Relaxed point defects in InBe2Te2As (Cc)

Each is one defect in a periodic cell, named by the atoms that it adds and removes. Nearby atoms may have rearranged, and its site needn't be the most stable one. Unless it was free, the lattice is the bulk crystal's, which may come from another functional.

Hf in place of one In atom (As8Be16HfIn7Te16, charge +1), loosely relaxed in r2SCAN+rVV10:
48
Lattice="-5.8565 -6.1322 6.6937 -5.8565 6.1322 6.6937 -8.2364 -6.1322 -6.7262" pbc="T T T"
In -9.504 -7.021 -3.507
Be -9.448 -3.123 -3.33
As -10.678 -4.857 -2.71
Te -7.148 -3.25 -2.44
In -10.686 -5.258 -0.159
Be -10.603 -9.158 0.034
Be -13.943 -7.246 -0.006
Be -7.157 -3.047 0.026
Be -10.45 -1.033 0.042
Be -3.382 -1.002 0.023
As -11.841 -7.431 0.65
As -8.333 -1.273 0.674
Te -8.068 -5.139 0.925
Te -11.829 -2.88 0.896
Te -4.798 -2.921 0.904
In -11.841 -7.021 3.2
In -8.306 -0.919 3.239
Be -15.134 -5.104 3.424
Be -8.089 -5.102 3.391
Be -11.796 -3.118 3.369
Be -4.727 -3.133 3.438
Be -11.628 1.027 3.395
Be -4.547 1.04 3.381
Be -8.241 3.041 3.373
As -13.018 -4.857 3.998
As -5.974 -4.852 4.021
As -9.484 1.289 4.055
Te -16.514 -3.253 4.25
Te -5.922 2.907 4.219
Te -16.244 -7.144 4.256
Te -9.214 -7.134 4.26
Te -9.488 -3.271 4.259
Te -12.742 -1.013 4.254
Te -5.667 -1.003 4.258
In -5.94 -5.263 6.576
In -12.997 -5.249 6.556
Hf -9.38 0.973 6.581
Be -9.431 -3.033 6.726
Be -12.781 -1.011 6.719
Be -5.872 3.159 6.697
As -10.602 -1.173 7.277
As -7.141 4.843 7.356
Te -17.416 -5.129 7.618
Te -10.369 -5.127 7.614
Te -14.141 -2.873 7.603
Te -7.123 -2.905 7.611
Te -6.81 0.985 7.609
In -10.611 -0.845 9.888

Hf in place of one In atom (As8Be16HfIn7Te16, charge -1), relaxed in r2SCAN+rVV10:
48
Lattice="-5.8565 -6.1322 6.6937 -5.8565 6.1322 6.6937 -8.2364 -6.1322 -6.7262" pbc="T T T"
In -9.514 -7.024 -3.522
As -10.657 -4.824 -2.738
Te -7.258 -3.154 -2.394
In -10.658 -5.261 -0.182
Be -10.587 -9.178 -0.004
Be -13.872 -7.185 -0.049
Be -3.375 -1.083 0.034
Be -10.365 -1.043 0.149
Be -7.11 -2.935 0.158
As -11.793 -7.442 0.657
Te -8.041 -5.117 0.893
Te -4.673 -3.04 0.857
Te -11.833 -2.899 0.88
As -8.315 -1.233 1.042
In -11.77 -7.031 3.211
Be -15.35 -9.182 3.33
Be -15.11 -5.147 3.346
Be -4.63 -3.163 3.324
Be -4.505 1.006 3.344
Be -11.807 1.143 3.307
Be -8.085 -5.07 3.354
Be -11.824 -3.161 3.36
In -8.268 -0.752 3.856
As -9.806 1.654 3.925
As -13.028 -4.91 4.024
As -5.963 -4.83 3.96
Te -16.455 -3.301 4.214
Te -9.556 -3.337 4.21
Te -5.432 -1.066 4.226
Te -12.737 -0.991 4.202
Te -5.952 2.852 4.185
Te -16.29 -7.124 4.283
Te -9.134 -7.102 4.256
Hf -9.344 0.76 6.199
In -5.987 -5.243 6.516
In -13.024 -5.34 6.608
Be -9.471 -3.051 6.663
Be -12.797 -1.015 6.671
Be -5.887 3.107 6.688
As -10.663 -1.228 7.239
As -7.119 4.834 7.336
Te -14.138 -2.869 7.527
Te -7.137 -2.852 7.548
Te -6.845 0.964 7.543
Te -10.348 -5.167 7.583
Te -17.471 -5.122 7.561
In -10.651 -0.862 9.831
Be -14.135 -3.042 9.973

Hf in place of one In atom (As8Be16HfIn7Te16, charge -3), relaxed in r2SCAN+rVV10:
48
Lattice="-5.8565 -6.1322 6.6937 -5.8565 6.1322 6.6937 -8.2364 -6.1322 -6.7262" pbc="T T T"
In -9.569 -6.943 -3.478
As -10.758 -4.75 -2.685
Te -7.307 -3.136 -2.391
In -10.648 -5.219 -0.138
Be -10.516 -9.13 0
Be -13.842 -7.213 0.01
Be -14.203 -3.077 0.118
Be -3.379 -1.018 0.082
Be -7.086 -2.893 0.163
Be -10.315 -1.011 0.154
As -11.747 -7.426 0.703
Te -4.656 -2.992 0.841
Te -7.996 -5.082 0.877
Te -11.827 -2.846 0.903
Te -14.992 -5.224 1.035
As -8.283 -1.21 1.073
Be -11.9 1.168 3.244
In -11.76 -7.016 3.267
Be -8.011 -5.049 3.347
Be -4.612 -3.261 3.333
Be -15.415 -9.111 3.393
Be -11.775 -3.127 3.376
Be -15.024 -5.173 3.48
Be -4.632 0.99 3.455
As -5.871 -5.009 3.84
As -9.925 1.701 3.796
In -8.241 -0.725 3.87
As -12.949 -4.866 4.104
Te -16.41 -3.289 4.226
Te -9.504 -3.327 4.184
Te -12.757 -0.951 4.166
Te -9.123 -7.042 4.286
Te -5.378 -1.182 4.269
Te -16.278 -7.054 4.365
Te -6.45 2.386 4.507
Hf -9.094 0.998 6.047
In -5.97 -5.247 6.393
Be -9.457 -2.938 6.636
Be -12.629 -0.91 6.609
In -12.985 -5.299 6.678
As -10.451 -0.97 6.992
As -7.121 4.886 7.386
Te -17.471 -5.079 7.516
Te -14.032 -2.761 7.522
Te -7.121 -2.871 7.577
Te -10.336 -5.052 7.662
In -10.715 -1.366 9.738
Be -14.275 -2.989 9.953

Hf in place of one In atom (As8Be16HfIn7Te16, charge -2, atomic moments summing to 0.6 μB), loosely relaxed in r2SCAN+rVV10:
48
Lattice="-5.8565 -6.1322 6.6937 -5.8565 6.1322 6.6937 -8.2364 -6.1322 -6.7262" pbc="T T T"
In -9.507 -7.013 -3.517
As -10.678 -4.822 -2.729
Te -7.28 -3.157 -2.396
In -10.651 -5.26 -0.172
Be -10.561 -9.17 -0.016
Be -13.855 -7.203 -0.03
Be -3.387 -1.083 0.046
Be -10.362 -1.041 0.15
Be -7.125 -2.914 0.17
As -11.774 -7.45 0.672
Te -4.702 -3.019 0.845
Te -8.02 -5.117 0.884
Te -11.841 -2.897 0.882
As -8.332 -1.231 1.067
In -11.756 -7.042 3.233
Be -15.374 -9.172 3.344
Be -8.077 -5.067 3.347
Be -4.636 -3.171 3.314
Be -11.814 1.157 3.275
Be -15.1 -5.175 3.371
Be -11.825 -3.174 3.363
Be -4.532 0.986 3.37
As -5.956 -4.854 3.932
In -8.317 -0.737 3.907
As -9.831 1.703 3.863
As -13.022 -4.921 4.046
Te -9.569 -3.362 4.195
Te -16.449 -3.303 4.201
Te -5.435 -1.091 4.24
Te -12.718 -0.979 4.183
Te -6.027 2.78 4.235
Te -16.31 -7.122 4.304
Te -9.115 -7.084 4.264
Hf -9.28 0.851 6.158
In -5.992 -5.253 6.482
In -13.024 -5.345 6.635
Be -12.726 -0.996 6.648
Be -9.477 -3.041 6.651
Be -5.919 3.068 6.716
As -10.577 -1.165 7.175
As -7.124 4.829 7.343
Te -17.476 -5.112 7.532
Te -14.103 -2.838 7.508
Te -10.347 -5.151 7.602
Te -7.138 -2.866 7.551
Te -6.811 0.931 7.591
In -10.686 -0.942 9.789
Be -14.159 -3.022 9.961

Hf in place of one In atom (As8Be16HfIn7Te16, atomic moments summing to 0.6 μB), relaxed in r2SCAN+rVV10:
48
Lattice="-5.8565 -6.1322 6.6937 -5.8565 6.1322 6.6937 -8.2364 -6.1322 -6.7262" pbc="T T T"
In -9.51 -7.028 -3.508
Be -9.453 -3.115 -3.325
As -10.68 -4.857 -2.707
Te -7.154 -3.244 -2.429
In -10.674 -5.261 -0.152
Be -10.603 -9.173 0.021
Be -13.935 -7.188 0.028
Be -14.129 -3.028 0.011
Be -3.4 -1.058 0.049
Be -10.446 -1.032 0.043
Be -7.117 -3.017 0.06
As -11.827 -7.441 0.648
As -8.339 -1.271 0.69
Te -8.056 -5.134 0.922
Te -4.788 -2.952 0.91
Te -11.828 -2.886 0.897
In -11.832 -7.025 3.199
In -8.306 -0.876 3.257
Be -8.244 3.04 3.345
Be -15.118 -5.105 3.39
Be -8.089 -5.097 3.392
Be -11.789 -3.121 3.374
Be -4.735 -3.127 3.404
Be -11.632 1.045 3.377
Be -4.553 1.029 3.39
As -13.01 -4.863 4.008
As -5.974 -4.855 4.02
As -9.505 1.324 4.002
Te -16.516 -3.266 4.239
Te -12.737 -1.005 4.248
Te -5.939 2.884 4.247
Te -16.25 -7.136 4.258
Te -9.207 -7.138 4.266
Te -9.479 -3.259 4.263
Te -5.666 -1.009 4.279
Hf -9.421 0.887 6.528
In -12.987 -5.259 6.566
In -5.971 -5.266 6.574
Be -9.435 -3.042 6.744
Be -12.784 -1.024 6.719
As -10.646 -1.245 7.306
As -7.145 4.821 7.36
Te -10.355 -5.151 7.62
Te -17.44 -5.134 7.603
Te -14.15 -2.874 7.581
Te -7.12 -2.888 7.615
Te -6.843 0.973 7.619
In -10.633 -0.87 9.884

Hf in place of one In atom (As8Be16HfIn7Te16, charge +1), relaxed in HSE06:
48
Lattice="-5.8565 -6.1322 6.6937 -5.8565 6.1322 6.6937 -8.2364 -6.1322 -6.7262" pbc="T T T"
In -9.507 -7.028 -3.504
Be -9.446 -3.119 -3.333
As -10.677 -4.856 -2.71
Te -7.15 -3.258 -2.441
In -10.69 -5.249 -0.156
Be -10.601 -9.16 0.035
Be -13.944 -7.241 -0.011
Be -7.155 -3.046 0.021
Be -10.452 -1.033 0.039
Be -3.38 -1.001 0.018
As -11.842 -7.429 0.651
As -8.332 -1.27 0.674
Te -8.064 -5.137 0.918
Te -11.835 -2.874 0.898
Te -4.801 -2.907 0.905
In -11.844 -7.027 3.204
In -8.306 -0.929 3.244
Be -15.138 -5.106 3.42
Be -8.089 -5.101 3.384
Be -11.795 -3.113 3.369
Be -4.722 -3.132 3.436
Be -11.631 1.025 3.391
Be -4.547 1.037 3.378
Be -8.24 3.044 3.377
As -13.019 -4.856 3.998
As -5.973 -4.853 4.023
As -9.486 1.288 4.057
Te -5.922 2.899 4.219
Te -16.24 -7.145 4.256
Te -9.209 -7.131 4.258
Te -16.514 -3.261 4.253
Te -9.49 -3.28 4.261
Te -12.74 -1.011 4.255
Te -5.663 -1.006 4.257
In -5.943 -5.255 6.581
In -12.998 -5.239 6.559
Hf -9.387 0.968 6.584
Be -9.425 -3.038 6.724
Be -12.783 -1.012 6.717
Be -5.874 3.154 6.695
As -10.602 -1.18 7.277
As -7.138 4.843 7.359
Te -17.41 -5.128 7.617
Te -10.365 -5.128 7.612
Te -14.143 -2.868 7.609
Te -7.123 -2.893 7.611
Te -6.811 0.985 7.607
In -10.612 -0.849 9.894

Hf in place of one In atom (As8Be16HfIn7Te16, atomic moments summing to 0.6 μB), relaxed in HSE06:
48
Lattice="-5.8565 -6.1322 6.6937 -5.8565 6.1322 6.6937 -8.2364 -6.1322 -6.7262" pbc="T T T"
In -9.509 -7.034 -3.502
Be -9.45 -3.112 -3.326
As -10.677 -4.857 -2.704
Te -7.153 -3.253 -2.431
In -10.676 -5.251 -0.147
Be -10.606 -9.172 0.02
Be -13.942 -7.184 0.024
Be -3.399 -1.056 0.047
Be -10.448 -1.034 0.039
Be -7.11 -3.019 0.055
As -11.832 -7.435 0.648
As -8.336 -1.271 0.688
Te -8.052 -5.131 0.919
Te -11.833 -2.88 0.901
Te -4.789 -2.937 0.912
In -11.834 -7.031 3.203
In -8.309 -0.886 3.257
Be -8.245 3.041 3.348
Be -15.122 -5.105 3.385
Be -8.089 -5.098 3.388
Be -11.786 -3.117 3.376
Be -4.732 -3.124 3.402
Be -11.633 1.042 3.37
Be -4.553 1.027 3.388
As -13.011 -4.862 4.006
As -5.972 -4.857 4.022
As -9.506 1.322 4.001
Te -16.518 -3.27 4.242
Te -5.94 2.876 4.246
Te -16.245 -7.138 4.258
Te -9.204 -7.137 4.266
Te -9.481 -3.268 4.266
Te -12.734 -1.004 4.25
Te -5.665 -1.01 4.276
Hf -9.426 0.888 6.53
In -5.972 -5.257 6.577
In -12.989 -5.249 6.567
Be -9.433 -3.049 6.744
Be -12.786 -1.026 6.718
Be -5.894 3.101 6.735
As -10.646 -1.253 7.303
As -7.141 4.825 7.362
Te -10.356 -5.153 7.62
Te -17.434 -5.134 7.599
Te -14.156 -2.87 7.585
Te -7.122 -2.881 7.618
Te -6.837 0.976 7.622
In -10.633 -0.878 9.889

Hf in place of one In atom (As8Be16HfIn7Te16, charge -1), relaxed in HSE06:
48
Lattice="-5.8565 -6.1322 6.6937 -5.8565 6.1322 6.6937 -8.2364 -6.1322 -6.7262" pbc="T T T"
In -9.517 -7.029 -3.522
As -10.654 -4.825 -2.734
Te -7.254 -3.167 -2.397
In -10.66 -5.252 -0.177
Be -13.878 -7.184 -0.054
Be -10.588 -9.174 -0.005
Be -3.376 -1.084 0.032
Be -10.373 -1.044 0.144
Be -7.104 -2.94 0.154
As -11.797 -7.436 0.658
Te -8.038 -5.116 0.892
Te -4.675 -3.029 0.862
Te -11.839 -2.895 0.887
As -8.316 -1.235 1.03
In -11.778 -7.034 3.215
Be -15.345 -9.18 3.331
Be -15.114 -5.147 3.343
Be -4.628 -3.16 3.323
Be -4.505 1.005 3.343
Be -11.807 1.141 3.304
Be -8.087 -5.078 3.351
Be -11.821 -3.157 3.363
In -8.262 -0.766 3.849
As -9.809 1.661 3.938
As -13.03 -4.906 4.026
As -5.962 -4.833 3.961
Te -16.455 -3.306 4.215
Te -9.556 -3.35 4.216
Te -5.427 -1.065 4.226
Te -12.738 -0.991 4.205
Te -5.951 2.849 4.185
Te -16.286 -7.125 4.28
Te -9.139 -7.105 4.256
Hf -9.341 0.766 6.197
In -5.988 -5.232 6.52
In -13.026 -5.328 6.612
Be -9.467 -3.056 6.662
Be -12.802 -1.017 6.668
Be -5.887 3.104 6.685
As -10.666 -1.235 7.232
As -7.116 4.837 7.334
Te -14.144 -2.864 7.533
Te -6.834 0.965 7.543
Te -10.347 -5.169 7.584
Te -17.464 -5.119 7.557
Te -7.137 -2.846 7.551
In -10.651 -0.867 9.831
Be -14.135 -3.038 9.977

Hf in place of one In atom (As8Be16HfIn7Te16, charge -2, atomic moments summing to 0.6 μB), relaxed in HSE06:
48
Lattice="-5.8565 -6.1322 6.6937 -5.8565 6.1322 6.6937 -8.2364 -6.1322 -6.7262" pbc="T T T"
In -9.507 -7.021 -3.512
As -10.672 -4.826 -2.724
Te -7.275 -3.168 -2.402
In -10.652 -5.254 -0.166
Be -10.563 -9.168 -0.016
Be -13.863 -7.2 -0.036
Be -3.385 -1.083 0.044
Be -10.372 -1.044 0.139
Be -7.121 -2.917 0.163
As -11.779 -7.445 0.67
Te -8.019 -5.115 0.883
Te -4.706 -3.002 0.852
Te -11.845 -2.896 0.889
As -8.336 -1.233 1.054
In -11.761 -7.045 3.233
Be -15.366 -9.175 3.342
Be -8.082 -5.072 3.346
Be -4.633 -3.165 3.316
Be -11.81 1.156 3.272
Be -15.103 -5.176 3.363
Be -11.824 -3.171 3.366
Be -4.528 0.986 3.369
As -5.956 -4.855 3.936
In -8.317 -0.744 3.905
As -9.832 1.709 3.87
As -13.024 -4.92 4.047
Te -9.576 -3.376 4.207
Te -16.448 -3.311 4.204
Te -5.427 -1.087 4.241
Te -12.719 -0.979 4.187
Te -6.024 2.784 4.227
Te -16.307 -7.128 4.293
Te -9.116 -7.088 4.264
Hf -9.286 0.869 6.16
In -5.993 -5.244 6.491
In -13.027 -5.335 6.636
Be -12.726 -0.998 6.649
Be -9.472 -3.05 6.655
Be -5.915 3.063 6.711
As -10.575 -1.175 7.176
As -7.119 4.829 7.344
Te -17.469 -5.111 7.53
Te -14.108 -2.832 7.513
Te -10.346 -5.158 7.604
Te -7.137 -2.861 7.553
Te -6.804 0.934 7.589
In -10.688 -0.94 9.789
Be -14.162 -3.018 9.962

Hf in place of one In atom (As8Be16HfIn7Te16, charge -3), relaxed in HSE06:
48
Lattice="-5.8565 -6.1322 6.6937 -5.8565 6.1322 6.6937 -8.2364 -6.1322 -6.7262" pbc="T T T"
In -9.572 -6.953 -3.478
As -10.75 -4.752 -2.68
Te -7.295 -3.15 -2.395
In -10.651 -5.21 -0.131
Be -10.521 -9.13 0.001
Be -13.85 -7.207 0.004
Be -14.2 -3.079 0.112
Be -10.318 -1.011 0.147
Be -3.381 -1.022 0.078
Be -7.079 -2.902 0.158
As -11.754 -7.421 0.701
Te -4.656 -2.984 0.847
Te -7.998 -5.083 0.879
Te -11.829 -2.841 0.91
Te -14.984 -5.216 1.032
As -8.279 -1.212 1.063
Be -11.891 1.164 3.245
In -11.761 -7.021 3.268
Be -8.015 -5.054 3.346
Be -4.613 -3.247 3.335
Be -15.403 -9.111 3.395
Be -11.773 -3.121 3.378
Be -15.03 -5.172 3.476
Be -4.628 1.003 3.454
As -5.872 -5 3.846
As -9.92 1.707 3.806
In -8.24 -0.739 3.867
As -12.952 -4.864 4.098
Te -16.414 -3.294 4.231
Te -9.51 -3.341 4.191
Te -12.76 -0.949 4.167
Te -9.122 -7.046 4.286
Te -5.364 -1.163 4.268
Te -16.266 -7.059 4.366
Te -6.468 2.364 4.516
Hf -9.093 1.003 6.048
In -5.973 -5.235 6.4
Be -9.45 -2.944 6.635
Be -12.637 -0.912 6.608
In -12.987 -5.285 6.677
As -10.454 -0.978 6.969
As -7.121 4.886 7.384
Te -17.467 -5.08 7.517
Te -14.042 -2.756 7.527
Te -7.122 -2.86 7.581
Te -10.335 -5.058 7.662
In -10.721 -1.386 9.732
Be -14.271 -2.983 9.958
